Relaxed structures: amorphous As22In17S51Se10

A learned potential made each cell by melting and quenching, and DFT then relaxed it at 0 K.

A cell of the glass, with its volume free (As21In17S50Se10), relaxed in r2SCAN+rVV10:
98
Lattice="13.5663 0 0 0 13.5663 0 0 0 13.5663" pbc="T T T"
As 2.513 0.931 0.012
Se 6.17 4.447 0.02
S 13.531 8.072 0.406
S 5.727 8.205 0.649
S 8.299 10.515 1.18
S 1.844 12.679 1.248
In 7.414 6.354 1.366
As 9.27 13.517 1.41
S 3.1 2.34 1.701
As 6.266 11.476 1.703
S 9.726 2.117 1.847
S 0.145 4.859 1.811
S 9.643 5.311 1.805
Se 6.907 0.205 1.983
In 1.743 6.924 2.031
S 2.812 9.326 2.058
S 12.92 0.945 2.467
In 0.978 2.872 2.96
S 10.632 8.322 3.237
In 4.892 8.504 3.244
S 10.144 12.866 3.425
S 3.701 5.976 3.512
As 11.005 1.415 3.646
S 6.101 3.191 3.749
As 9.92 6.228 3.811
S 6.992 7.197 3.833
Se 12.947 10.915 3.835
In 8.458 9.304 3.882
S 6.298 10.769 3.852
S 11.837 5.12 4.337
In 1.746 9.902 4.291
In 0.518 13.3 4.439
S 0.834 7.453 4.524
S 2.865 12.299 4.562
S 4.846 1.953 4.739
As 8.01 2.947 4.941
S 1.408 2.227 5.33
Se 7.683 0.477 5.415
As 2.778 6.752 5.423
S 3.845 8.851 5.579
S 9.411 10.459 6.112
S 12.332 13.502 6.239
In 12.31 10.94 6.461
As 11.464 5.344 6.582
S 11.972 8.342 6.598
S 7.051 3.625 6.857
S 8.74 7.042 6.901
In 3.243 11.701 6.936
As 5.278 2.235 7.028
In 13.128 2.234 7.04
S 10.883 3.257 7.097
As 6.993 8.49 7.123
S 8.826 0.524 7.224
S 1.184 10.201 7.236
Se 0.168 5.334 7.375
S 5.747 11.758 7.589
Se 3.805 4.065 7.721
S 5.557 6.84 7.704
As 10.133 8.591 7.867
In 0.419 7.882 8.188
In 8.651 11.642 8.226
S 3.089 0.05 8.521
S 11.204 11.282 8.862
S 7.483 9.294 9.225
As 5.186 13.275 9.203
S 0.593 1.893 9.304
As 4.48 8.165 9.267
S 2.597 6.922 9.403
As 1.819 3.674 9.465
Se 10.649 6.748 9.755
As 8.223 1.027 10.025
S 10.38 1.864 10.05
S 7.619 4.456 10.139
In 5.061 4.707 10.117
In 8.013 7.026 10.4
S 13.428 8.941 10.456
As 2.901 10.951 10.477
S 8.302 12.474 10.59
S 5.39 7.062 11.029
In 12.09 12.279 10.959
S 4.766 12.048 11.073
Se 3.429 3.002 11.2
As 11.419 8.392 11.38
S 1.192 12.407 11.391
S 11.322 1.029 11.607
S 13.545 5.523 11.577
In 1.652 7.594 11.922
Se 7.179 1.609 12.117
S 3.253 9.575 12.16
As 8.088 3.806 12.361
S 8.702 7.696 12.801
S 0.575 1.888 12.985
As 12.134 6.576 13.025
As 7.199 9.374 13.033
In 1.488 4.195 13.28
As 0.858 11.224 13.355
Se 11.994 11.512 13.43
S 3.079 6.121 13.482

A cell of the glass, with its volume free (As23In17S52Se10), relaxed in r2SCAN+rVV10:
102
Lattice="13.7367 0 0 0 13.7367 0 0 0 13.7367" pbc="T T T"
S 2.032 9.444 0.068
S 9.634 12.209 0.164
As 3.55 3.313 0.551
As 5.623 4.739 0.568
S 4.485 6.676 0.667
As 0.907 7.56 0.996
S 12.918 4.465 1.063
Se 12.656 8.964 1.125
S 0.127 12.197 1.279
S 4.477 1.462 1.413
S 9.611 4.987 1.417
In 2.506 13.47 1.436
Se 11.433 0.932 1.712
S 7.561 10.554 1.974
S 4.24 11.853 2.225
S 2.475 4.084 2.412
As 9.173 12.252 2.426
Se 7.717 0.368 2.613
In 13.44 2.492 2.628
S 7.215 7.362 2.65
As 9.009 8.669 2.668
In 3.583 6.337 2.972
S 1.439 7.671 3.12
S 1.411 0.813 3.435
S 5.949 3.962 3.415
In 8.24 5.062 3.603
S 11.412 6.557 3.726
As 3.712 10.226 3.675
In 3.606 2.216 3.823
Se 10.001 3.153 4.238
S 13.486 3.809 4.736
Se 12.491 9.938 4.694
S 8.972 9.291 4.752
S 5.678 10.566 4.801
S 4.397 0.091 4.985
In 6.863 0.282 5.048
As 11.518 4.714 5.195
S 4.366 7.003 5.247
In 6.71 8.162 5.294
S 2.438 11.169 5.385
As 11.594 7.842 5.614
As 10.756 11.542 5.596
In 5.612 4.797 5.81
S 12.067 13.294 5.844
S 7.876 5.987 5.978
S 3.42 3.499 6.062
In 0.918 9.482 6.507
Se 13.722 7.095 6.551
Se 6.774 2.306 6.76
S 1.14 0.867 6.883
S 8.132 12.97 6.993
In 4.546 10.691 7.115
In 3.739 1.233 7.209
S 10.921 10.35 7.542
As 0.576 2.883 7.65
S 6.706 9.278 7.733
As 8.726 1.289 7.771
S 12.03 2.382 7.769
S 3.176 8.691 7.997
In 12.948 13.1 8.166
S 9.949 5.26 8.521
S 4.503 12.851 8.462
S 5.653 5.094 8.6
Se 0.546 10.897 8.773
As 9.422 11.272 8.943
S 1.828 5.68 8.994
In 5.401 7.609 8.961
S 10.813 6.998 9.071
Se 11.117 3.493 9.444
S 10.664 13.035 9.539
S 7.678 1.784 9.868
Se 3.38 2.107 9.896
In 2.51 12.386 9.939
As 1.018 2.357 10.091
S 0.441 0.197 10.345
In 7.429 4.558 10.399
In 3.712 4.772 10.45
In 2.456 8.581 10.482
As 0.261 5.806 10.571
S 4.122 10.496 10.739
S 7.562 7.343 10.813
S 10.291 10.018 10.8
As 9.65 7.911 10.871
S 0.139 8.005 11.005
S 4.365 7.164 11.232
As 8.853 0.54 11.482
S 10.907 1.464 11.703
S 9.512 4.555 11.857
S 5.576 3.925 12.05
S 1.57 4.966 12.324
S 3.013 12.793 12.646
S 6.406 12.3 12.829
As 13.478 3.584 12.896
S 10.342 7.537 12.944
As 4.416 11.064 12.971
S 8.085 1.734 13.317
As 0.083 10.466 13.403
As 7.951 10.752 13.402
As 10.071 2.749 13.47
As 8.637 6.009 13.491
S 0.762 1.6 13.622
As 12.77 0.01 13.679

A cell of the glass, with its volume free (As21In17S50Se10), relaxed in r2SCAN+rVV10:
98
Lattice="13.6899 0 0 0 13.6899 0 0 0 13.6899" pbc="T T T"
As 5.846 3.1 0.122
S 6.991 5.121 0.217
As 1.442 11.117 0.171
S 1.22 13.411 0.34
As 10.89 2.612 0.43
S 7.565 0.019 0.517
S 3.848 4.207 0.467
As 7.54 11.4 0.701
Se 11.206 13.422 0.739
S 3.791 7.89 0.784
In 11.31 10.647 0.892
S 10.774 8.063 1.635
S 7.239 8.385 1.592
S 12.653 2.836 1.919
In 8.947 5.239 1.901
As 12.411 6.578 2.091
As 5.133 9.06 2.21
Se 5.561 2.33 2.377
In 13.246 13.448 2.418
As 7.263 0.58 2.689
S 9.289 2.846 2.652
S 13.127 10.832 2.676
In 2.731 6.867 2.774
S 9.466 11.389 3.098
In 8.878 8.856 3.524
S 5.745 12.814 3.507
As 11.261 3.188 3.724
S 2.194 4.481 3.655
S 11.172 5.566 3.716
S 7.559 6.182 3.734
Se 0.321 7.679 3.686
S 1.351 0.435 4.037
Se 4.486 7.975 4.262
S 11.727 0.096 4.65
In 11.595 11.113 4.67
In 7.542 11.761 4.782
As 7.259 4.276 4.902
As 0.575 5.447 5.074
S 10.706 8.823 5.316
S 7.146 9.411 5.375
As 13.672 0.572 5.761
In 3.626 4.156 5.816
S 13.53 2.955 5.883
S 9.242 4.359 6.153
S 7.603 1.409 6.44
S 5.827 5.135 6.415
S 3.489 1.769 6.505
Se 13.639 10.841 6.455
S 2.125 6.079 6.614
S 9.252 12.239 6.634
In 9.015 9.553 7.123
S 12.231 6.397 7.348
S 5.847 12.466 7.251
S 4.983 9.179 7.539
As 8.616 2.952 7.766
In 12.306 3.911 7.91
S 10.677 1.822 8.01
As 7.798 13.4 7.952
S 8.564 7.21 8.089
As 3.307 1.935 8.723
As 12.961 10.568 8.669
In 0.532 6.594 8.896
As 3.895 7.729 8.858
As 5.514 10.896 8.922
As 12.168 13.073 8.88
S 10.891 9.818 8.973
S 3.231 13.396 9.238
S 1.94 8.624 9.297
S 7.691 10.525 9.399
In 10.701 7.147 9.522
S 5.465 2.072 9.588
S 0.573 4.121 9.556
Se 0.317 0.325 9.946
S 10.62 4.546 10.01
S 6.541 5.229 10.054
In 7.437 8.074 10.154
As 5.205 0.011 10.417
S 3.393 4.983 10.538
In 10.422 1.849 10.617
S 10.77 12.956 10.639
Se 12.804 7.403 11.104
Se 4.929 8.226 11.058
S 5.093 5.673 11.346
In 12.789 4.839 11.577
S 8.339 2.341 11.76
S 9.142 7.355 11.764
In 8.629 4.84 11.862
S 2.859 11.158 12.097
S 12.389 2.343 12.248
S 4.39 0.557 12.433
In 12.876 13.279 12.361
As 2.417 3.723 12.531
Se 13.19 10.579 12.502
S 6.089 11.079 12.602
Se 9.273 10.653 12.944
S 0.97 5.102 13.365
As 4.351 12.202 13.463
S 10.679 4.93 13.662

A cell of the glass, with its volume free (As23In17S52Se10), relaxed in r2SCAN+rVV10:
102
Lattice="13.6399 0 0 0 13.6399 0 0 0 13.6399" pbc="T T T"
S 8.647 6.289 0.009
S 12.732 0.959 0.239
In 0.183 12.374 0.434
S 11.331 3.738 0.605
As 5.419 5.518 0.77
In 4.888 12.632 0.997
S 5.306 1.51 1.176
In 2.161 6.482 1.443
S 11.204 5.528 1.586
S 0.832 10.403 1.745
As 1.816 1.902 2.137
S 3.907 4.773 2.195
As 12.914 1.762 2.336
S 9.91 8.787 2.31
As 11.096 10.722 2.29
Se 9.313 12.331 2.344
S 7.083 3.838 2.582
As 7.811 9.644 2.572
As 7.792 1.698 2.715
In 8.86 5.56 2.713
Se 0.206 5.187 2.865
S 6.909 7.435 2.973
S 5.052 11.305 3.154
S 2.427 8.154 3.366
In 2.556 10.988 3.364
S 12.801 13.471 3.47
Se 2.706 0.261 3.555
As 1.697 3.681 3.858
S 9.662 2.177 4.105
S 6.251 1.17 4.445
Se 12.571 7.68 4.492
S 11.787 10.883 4.524
In 10.453 13.322 4.629
S 7.993 10.155 4.789
As 3.269 6.679 4.887
S 9.447 6.022 5.089
In 6.614 12.32 5.168
As 11.642 5.624 5.435
In 6.79 7.997 5.432
In 0.908 0.24 5.564
Se 0.418 2.911 5.655
As 11.083 9.083 5.75
S 1.788 11.375 5.786
In 8.076 1.901 6.144
S 4.36 8.299 6.057
S 1.605 6.394 6.431
S 6.958 4.461 6.537
As 0.852 9.297 6.505
S 8.746 13.049 6.464
S 3.783 3.737 6.913
Se 12.337 0.339 7.007
S 3.225 0.591 7.042
S 5.384 11.301 7.162
S 12.5 9.773 7.41
S 8.006 7.923 7.564
S 9.86 2.726 7.823
Se 11.47 6.22 7.754
In 9.028 5.307 7.896
As 2.327 2.413 8.086
As 5.609 3.782 8.221
In 2.998 7.255 8.293
In 3.028 11.962 8.27
Se 6.422 1.453 8.4
S 1.886 9.547 8.585
In 6.791 9.812 8.644
As 12.577 12.62 9.04
Se 5.159 6.486 9.545
As 8.553 2.142 9.559
S 1.028 13.105 9.611
S 8.115 11.541 9.988
S 8.004 4.296 10.101
S 3.392 2.622 10.176
S 1.433 6.189 10.203
S 5.193 8.652 10.266
S 13.479 3.001 10.409
S 12.466 8.283 10.412
S 9.992 10.803 10.376
S 11.433 0.347 10.474
S 9.107 7.632 10.472
Se 4.393 12.461 10.48
S 11.208 5.335 11.13
As 1.432 1.917 11.439
In 3.384 5.046 11.45
As 0.804 8 11.503
As 10.913 7.473 11.883
As 10.679 12.402 11.907
As 7.432 7.426 12.035
As 6.298 10.734 12.033
As 2.848 11.401 11.963
S 12.493 11.144 12.336
In 9.268 4.2 12.44
In 13.195 4.472 12.479
S 5.61 4.091 12.551
As 6.147 1.793 12.743
S 1.897 3.59 13.048
S 8.405 1.969 13.108
S 3.938 6.891 13.215
S 7.75 9.337 13.154
S 6.954 12.508 13.21
S 0.13 6.904 13.395
S 4.302 10.309 13.37
S 2.596 13.174 13.396

A cell of the glass, with its volume free (As21In17S50Se10), relaxed in r2SCAN+rVV10:
98
Lattice="13.6505 0 0 0 13.6505 0 0 0 13.6505" pbc="T T T"
Se 13.377 1.109 0.131
In 6.97 7.939 0.264
S 6.915 10.381 0.547
S 12.036 8.435 0.748
In 0.591 9.755 0.682
In 12.322 5.914 0.798
Se 4.789 3.489 1.797
S 0.803 4.869 1.787
S 7.486 13.137 1.967
In 11.815 11.978 2.078
As 4.717 5.822 2.171
S 0.574 11.567 2.305
S 10.97 4.597 2.517
S 6.93 6.437 2.608
As 7.01 11.007 2.685
S 11.106 0.713 2.883
As 4.333 9.038 3.243
Se 4.581 11.417 3.165
As 9.022 0.356 3.348
As 13.447 3.796 3.417
S 10.061 10.855 3.393
S 8.225 2.415 3.578
As 10.197 6.417 3.557
Se 1.99 8.667 3.608
Se 1.759 1.786 3.741
S 12.023 7.572 3.702
S 0.323 5.349 5.04
In 3.807 2.691 5.148
In 6.678 6.844 5.091
S 5.585 0.858 5.188
S 4.494 5.041 5.157
In 11.124 9.538 5.163
In 2.721 6.82 5.328
S 0.341 1.189 5.358
S 8.701 13.35 5.412
S 4.862 8.538 5.462
As 7.683 1.773 5.702
S 8.736 8.259 5.783
S 13.27 11.17 5.759
S 7.79 4.766 5.948
Se 10.813 3.068 5.959
As 9.918 5.294 5.968
S 2.811 12.418 6.195
As 1.539 10.46 6.748
As 1.379 0.283 7.143
S 9.72 11.006 7.085
S 11.847 8.22 7.224
As 0.716 4.628 7.263
In 4.907 0.112 7.628
Se 3.033 2.027 7.632
As 9.78 7.536 7.684
Se 1.82 6.692 7.751
In 12.081 11.257 8.084
S 6.257 11.652 8.087
S 11.85 0.116 8.184
As 11.424 3.197 8.348
S 12.505 5.191 8.362
S 6.04 6.818 8.416
As 9.025 9.812 8.829
S 6.91 1.29 8.924
S 0.896 11.029 8.853
S 9.531 4.129 9.052
As 6.489 4.701 9.14
As 7.939 12.857 9.111
S 3.721 9.177 9.345
S 4.291 4.298 9.682
S 0.262 2.048 9.954
S 10.704 10.527 10.145
S 3.9 13.138 10.158
As 12.606 0.255 10.275
As 4.928 7.498 10.322
S 0.065 7.586 10.607
In 5.265 10.988 10.608
In 1.764 9.617 11.017
S 10.602 1.079 11.16
S 4.321 2.932 11.22
S 7.265 5.254 11.203
S 6.496 8.824 11.239
S 7.415 12.366 11.285
In 6.039 0.892 11.402
In 9.314 3.509 11.458
S 9.647 7.709 11.682
In 11.852 8.922 11.866
S 1.91 4.831 11.967
S 13.509 10.871 12.143
In 0.04 3.132 12.206
Se 11.588 4.733 12.189
As 2.877 13.284 12.257
As 0.696 6.558 12.528
Se 3.506 10.999 12.73
S 7.731 2.206 12.944
In 5.837 3.967 13.032
S 2.212 8.07 13.252
S 4.528 0.578 13.42
As 10.945 0.869 13.471
S 9.162 6.835 13.456
S 10.735 12.31 13.49
S 4.995 6.37 13.6

A cell of the glass, with its volume free (As23In17S52Se10), relaxed in r2SCAN+rVV10:
102
Lattice="13.8285 0 0 0 13.8285 0 0 0 13.8285" pbc="T T T"
S 11.501 2.431 0.041
S 3.463 2.485 0.045
S 7.068 2.694 0.106
As 9.578 5.214 0.125
In 9.232 1.365 0.164
S 0.409 8.25 0.181
As 4.574 13.241 0.235
S 9.521 12.622 0.336
S 4.077 10.996 0.394
S 1.118 13.632 0.521
As 1.273 2.03 0.641
S 7.783 6.561 0.559
As 11.759 12.473 0.944
As 0.225 6.236 1.202
S 2.497 5.688 1.311
As 3.284 7.779 1.253
S 7.279 10.259 1.664
S 11.423 10.525 2.088
As 6.634 2.263 2.215
In 13.653 9.417 2.524
In 8.016 12.572 2.45
Se 5.446 13.636 2.455
S 11.789 0.07 2.675
S 8.618 1.325 2.709
In 4.941 10.119 2.704
S 4.724 7.648 2.937
S 2.036 10.585 2.894
S 13.774 7.068 3.272
S 10.87 5.064 3.393
Se 7.174 4.834 3.647
S 9.302 8.169 3.59
S 3.09 2.575 3.775
Se 0.987 13.728 4.008
As 1.405 4.066 4.123
As 9.168 6.083 4.202
S 13.291 2.911 4.35
In 11.413 12.165 4.415
S 8.932 11.916 4.748
As 1.483 11.501 4.859
As 3.112 0.624 5.005
In 7.856 9.573 5.149
S 13.262 10.533 5.106
Se 5.481 11.026 5.13
S 6.283 1.374 5.442
S 10.008 2.28 5.522
In 7.762 3.479 5.825
In 11.623 4.487 5.842
S 6.381 7.481 5.87
In 13.804 1.363 6.335
S 1.525 4.326 6.368
S 9.319 5.757 6.369
Se 2.704 7.435 6.422
As 3.599 5.126 6.545
Se 12.67 6.892 6.621
S 11.922 13.519 6.691
In 4.633 9.2 6.865
Se 2.344 0.912 7.244
As 6.758 0.718 7.469
As 10.597 1.411 7.516
S 8.296 9.556 7.662
S 12.288 2.928 7.892
As 7.396 7.47 7.919
S 2.505 10.539 7.89
S 5.443 12.956 7.998
S 7.216 4.137 8.207
As 1.457 8.57 8.342
As 5.591 2.735 8.668
S 3.646 4.431 8.718
As 11.995 7.465 8.8
S 5.526 8.221 9.045
S 12.353 9.635 8.969
S 10.012 7.179 9.602
Se 9.255 12.304 9.633
In 9.836 9.77 9.999
Se 12.74 13.705 10.028
S 13.362 6.579 10.276
S 2.445 8.284 10.335
In 4.299 6.367 10.396
In 2.892 10.924 10.476
S 2.807 13.496 10.472
In 5.374 13.42 10.598
S 5.873 2.12 10.74
S 5.374 10.87 10.695
S 9.546 1.317 11.269
S 6.461 5.563 11.321
As 10.776 13.153 11.261
In 13.35 8.773 11.579
As 2.808 3.004 11.736
As 11.096 2.986 11.728
S 9.298 4.414 11.838
Se 2.339 5.31 11.796
S 8.089 8.939 11.858
In 0.708 13.453 11.897
S 0.942 10.833 12.04
S 0.634 2.446 12.294
S 11.233 10.02 12.294
In 6.354 10.448 13.045
S 6.588 13.136 12.959
S 4.787 7.782 13.253
S 10.929 6.98 13.372
As 5.851 5.725 13.451
As 9.678 8.86 13.542
